Relaxed crystal structures

KSbTe (P21/m), relaxed in r2SCAN+rVV10:
{"group": "P2_1/m", "cell": {"a": 5.237, "b": 4.576, "c": 9.517, "beta": 83.73}, "sites": [["Sb", "2e", 0.8299, 0.25, 0.0411], ["Te", "2e", 0.8999, 0.25, 0.3244], ["K", "2e", 0.6011, 0.25, 0.6822]]}

Cs2TlSb7 (P-1), relaxed in r2SCAN+rVV10:
{"group": "P-1", "cell": {"a": 9.729, "b": 10.505, "c": 10.133, "alpha": 89.09, "beta": 91.66, "gamma": 116.93}, "sites": [["Sb", "2i", 0.3404, 0.1448, 0.0408], ["Sb", "2i", 0.0803, 0.1633, 0.1397], ["Sb", "2i", 0.3321, 0.911, 0.1833], ["Sb", "2i", 0.6012, 0.3577, 0.1722], ["Sb", "2i", 0.1619, 0.1802, 0.4033], ["Sb", "2i", 0.3132, -0.0011, 0.4379], ["Sb", "2i", 0.4963, 0.3039, 0.4288], ["Tl", "2i", 0.7021, 0.0976, 0.2262], ["Cs", "2i", 0.8979, 0.7611, 0.2357], ["Cs", "2i", 0.348, 0.5577, 0.2058]]}

CsIn3Sb2Te2 (I-4m2), relaxed in r2SCAN+rVV10:
{"group": "I-4m2", "cell": {"a": 4.553, "c": 28.829}, "sites": [["In", "2a", 0, 0, 0], ["In", "4e", 0, 0, 0.3858], ["Sb", "4f", 0, 0.5, 0.0572], ["Te", "4f", 0, 0.5, 0.8271], ["Cs", "2c", 0, 0.5, 0.25]]}

Cs3TaSb8 (C2), relaxed in r2SCAN+rVV10:
{"group": "C2", "cell": {"a": 17.849, "b": 10.474, "c": 8.289, "beta": 135.59}, "sites": [["Ta", "2a", 0, 0, 0], ["Sb", "4c", 0.1916, 0.0983, 0.148], ["Sb", "4c", 1.0013, 0.2395, 0.1734], ["Sb", "4c", 0.9208, 0.8982, 0.1759], ["Sb", "4c", 0.112, 0.7614, 0.1621], ["Cs", "4c", 0.2437, 0.9641, 0.7066], ["Cs", "2b", 0, 0.5544, 0.5]]}

Cs3TaSb8 (C2), relaxed in r2SCAN:
{"group": "C2", "cell": {"a": 18.004, "b": 10.563, "c": 8.491, "beta": 134.47}, "sites": [["Ta", "2a", 0, 0, 0], ["Sb", "4c", 0.1877, 0.0971, 0.1385], ["Sb", "4c", -0.0015, 0.2389, 0.1647], ["Sb", "4c", 0.9215, 0.9, 0.1742], ["Sb", "4c", 0.1089, 0.7619, 0.1502], ["Cs", "4c", 0.2397, 0.9616, 0.6906], ["Cs", "2b", 0, 0.557, 0.5]]}

Ba2SbBr (Fd-3m), relaxed in r2SCAN+rVV10:
{"group": "Fd-3m", "origin": 2, "cell": {"a": 13.904}, "sites": [["Sb", "16d", 0.5, 0.5, 0.5], ["Br", "16c", 0, 0, 0], ["Ba", "32e", 0.256, 0.256, 0.256]]}

Cd6InSb4I3 (R3), relaxed in r2SCAN+rVV10:
{"group": "R3", "cell": {"a": 12.435, "c": 11.457}, "sites": [["Sb", "3a", 0, 0, 0.002], ["In", "3a", 0, 0, 0.2462], ["Sb", "9b", 0.292, 0.4441, 0.0133], ["I", "9b", 0.4295, 0.1422, 0.0141], ["Cd", "9b", 0.4252, 0.1659, 0.2807], ["Cd", "9b", 0.2855, 0.4058, 0.2489]]}

Cd6InSb4I3 (R3), relaxed in r2SCAN:
{"group": "R3", "cell": {"a": 12.533, "c": 11.555}, "sites": [["Sb", "3a", 0, 0, 0.002], ["In", "3a", 0, 0, 0.2457], ["Sb", "9b", 0.2917, 0.4432, 0.0095], ["I", "9b", 0.4291, 0.1428, 0.0107], ["Cd", "9b", 0.4265, 0.1682, 0.2774], ["Cd", "9b", 0.2841, 0.4047, 0.2442]]}

Cd6InSb4I3 (I-4m2), relaxed in r2SCAN+rVV10:
{"group": "I-4m2", "cell": {"a": 4.792, "c": 44.593}, "sites": [["In", "2a", 0, 0, 0], ["Sb", "4f", 0, 0.5, 0.035], ["Cd", "4e", 0, 0, 0.436], ["I", "4f", 0, 0.5, 0.8934], ["Cd", "4e", 0, 0, 0.1492], ["Sb", "4f", 0, 0.5, 0.1783], ["Cd", "4e", 0, 0, 0.2926], ["I", "2d", 0, 0.5, 0.75]]}

Cd6InSb4I3 (Fm-3m), relaxed in r2SCAN+rVV10:
{"group": "Fm-3m", "cell": {"a": 17.395}, "sites": [["In", "8c", 0.25, 0.25, 0.25], ["Sb", "32f", 0.1574, 0.1574, 0.1574], ["Cd", "48h", 0, 0.169, 0.169], ["I", "24e", 0.2485, 0, 0]]}
